Relaxed point defects in CaNi4Ga2 (P42/mnm)

Each is one defect in a periodic cell, named by the atoms that it adds and removes. Nearby atoms may have rearranged, and its site needn't be the most stable one. Unless it was free, the lattice is the bulk crystal's, which may come from another functional.

One interstitial H atom (Ca4Ga8HNi16), relaxed in r2SCAN with the lattice free:
29
Lattice="0 0 -7.5509 -7.2275 -0.0049 18.8773 0.0049 7.2275 -18.8773" pbc="T T T"
Ni -0.668 4.64 -16.998
Ni -2.621 6.593 -16.998
Ga -2.019 5.242 -15.109
Ni -0.68 4.654 -13.223
Ni -2.607 6.581 -13.223
Ni -1.097 2.973 -11.333
Ga -2.019 5.242 -11.336
Ni -4.287 6.163 -11.333
Ni -1.097 2.973 -7.561
Ni -4.287 6.163 -7.561
Ga -1.659 1.617 -5.672
Ca -3.634 3.627 -5.672
Ga -5.644 5.602 -5.672
Ca -0.024 0.014 -3.807
Ga -1.695 1.605 -1.896
Ca -3.611 3.65 -1.896
Ga -5.656 5.566 -1.896
Ca -0.024 0.014 0.014
Ni -3.021 1.031 0.002
Ni -6.23 4.24 0.002
Ni -3.021 1.031 3.756
Ga -5.22 2.041 3.813
Ni -6.23 4.24 3.756
Ni -4.694 0.623 5.655
Ni -6.638 2.567 5.655
Ga -5.22 2.041 7.497
Ni -4.743 0.626 9.43
H -6.314 0.947 9.43
Ni -6.635 2.518 9.43
